Relaxed structures from a DFT study of C on O's site next to Ge on Si's site in SiO2 (P3221)

They can include metastable forms, forms that only their symmetry keeps from distorting, and reference structures, such as a clean host or a free molecule. Many lattices were held, and may come from another functional. Learned potentials proposed many of the starting structures, and made any amorphous part.

A supercell with the defect (1 C, 1 Ge, 95 O and 47 Si atoms, charge -2), relaxed in r2SCAN:
144
Lattice="-12.2981 4.2602 0 -2.4596 -12.7805 0 7.3788 4.2602 10.8321" pbc="T T T"
Si -8.58 -6.206 0.019
Si -11.066 -1.998 0.004
Si -6.047 -2.003 0.023
Si -8.531 2.263 0.053
O -4.662 -10.39 0.484
O -2.185 -6.067 0.637
O -9.597 -1.763 0.643
O -11.814 2.375 0.585
O -7.056 2.556 0.634
O -12.064 -6.002 0.686
O -7.133 -5.969 0.685
O -4.603 -1.835 0.701
Si -3.768 -11.719 0.868
O -2.21 -11.209 0.963
O -9.594 -6.759 1.149
O -4.678 -6.751 1.117
O -7.114 -2.495 1.139
O -4.647 1.726 1.087
O -12.041 -2.566 1.158
O -2.112 -2.679 1.278
O -9.423 1.748 1.298
Si -1.216 -6.616 1.82
Si -11.046 -6.523 1.819
Si -6.107 -6.527 1.813
Si -8.57 -2.264 1.787
Si -10.938 1.95 1.845
Si -6.067 1.988 1.783
Si -3.568 -2.33 1.857
O -1.612 0.426 2.334
O -1.751 -7.987 2.43
O -11.544 -7.92 2.447
O -6.661 -7.906 2.422
O -9.087 -3.649 2.431
O -6.625 0.605 2.407
O -4.158 -3.7 2.491
O -11.462 0.563 2.487
O -1.107 -5.444 2.943
O -6.016 -5.451 3.018
O -10.935 -5.418 2.995
O -8.481 -1.155 2.962
O -3.542 -1.199 3.024
O 1.361 -1.174 3.011
O -5.987 3.064 2.986
O -3.744 -9.734 3.218
Si -2.553 -0.008 3.538
Si -2.752 -8.624 3.608
Si -7.533 -8.545 3.617
Si -9.994 -4.269 3.62
Si -0.195 -4.285 3.58
Si -7.537 -0.008 3.592
Si -10.015 4.26 3.631
Si -5.097 -4.286 3.655
O -3.462 -7.25 4.215
O -6.057 -3.123 4.236
O -1.112 -3.11 4.204
O -3.483 1.146 4.181
O -8.495 -7.418 4.266
O -10.907 -3.12 4.283
O -8.47 1.129 4.25
O 1.41 1.167 4.293
O -9.012 -4.892 4.74
O -6.582 -0.617 4.748
O -1.627 -0.584 4.748
O -1.653 -9.055 4.799
O 0.694 -4.883 4.789
O -9.047 3.636 4.773
O -4.136 3.647 4.787
O -4.197 -4.835 4.878
Si -8.529 -6.278 5.416
Si -3.586 -6.236 5.427
Si 1.28 -6.236 5.422
Si -6.097 -2.011 5.407
Si -1.133 -1.982 5.363
Si -8.521 2.256 5.409
Si -3.557 2.25 5.353
Si 1.303 2.336 5.413
O -7.056 -6.078 6.041
O 0.335 -1.79 6.011
O -9.552 -1.628 6.002
O -7.055 2.486 6.028
O -2.155 -5.938 6.119
O -4.647 -1.821 6.085
O -2.175 2.512 6.129
O 2.761 2.563 6.094
O -7.133 -2.494 6.543
O -2.131 -2.459 6.542
O -4.603 1.693 6.482
O -4.579 -6.801 6.585
O 0.298 -6.736 6.6
O 2.786 -2.502 6.588
O 0.318 1.788 6.589
O -7.084 6.062 6.586
Si -6.039 -6.542 7.212
Si -3.582 -2.278 7.212
Si 1.318 -2.251 7.207
Si -8.599 -2.229 7.169
Si -6.03 1.97 7.172
Si -1.133 2.013 7.242
Si -1.15 -6.476 7.26
Si 3.766 2.064 7.258
O 3.045 -7.849 7.696
O -6.591 0.606 7.835
O -1.689 -7.852 7.904
O -3.988 -3.694 7.871
O 0.789 -3.615 7.885
O -1.643 0.622 7.894
O 3.247 0.65 7.855
O -4.082 4.878 7.911
O -5.967 -5.364 8.318
O 1.368 -1.107 8.348
O -5.947 3.094 8.324
O 3.821 -5.402 8.361
O -1.091 -5.349 8.422
O -3.527 -1.139 8.365
O -1.053 3.113 8.429
O 3.838 3.135 8.458
Si 2.223 -8.362 9.038
Si -5.015 -4.256 8.992
Si -7.54 0.002 9.004
Si -2.632 0.031 9.024
Si 2.316 0.023 9.01
Si -5.106 4.288 9.023
Si -0.176 -4.186 9.053
Si -0.131 4.27 9.068
O 1.144 -7.161 9.409
O -5.873 -3.007 9.517
O -6.112 5.421 9.54
O 3.812 -3.106 9.623
O -1.117 -3.005 9.63
O -3.589 1.186 9.622
O 1.374 1.152 9.672
O -1.09 5.382 9.739
O -4.184 -4.901 10.224
O -6.613 -0.604 10.175
O -1.745 -0.551 10.249
O 3.238 -0.621 10.167
O -4.231 3.655 10.237
O 0.834 3.656 10.215
O 0.707 -4.744 10.284
C 5.691 4.109 10.438
Si 1.223 -6.218 10.732
Si -6.098 -2.012 10.779
Si 3.742 -2.012 10.814
Ge 6.193 2.408 10.812
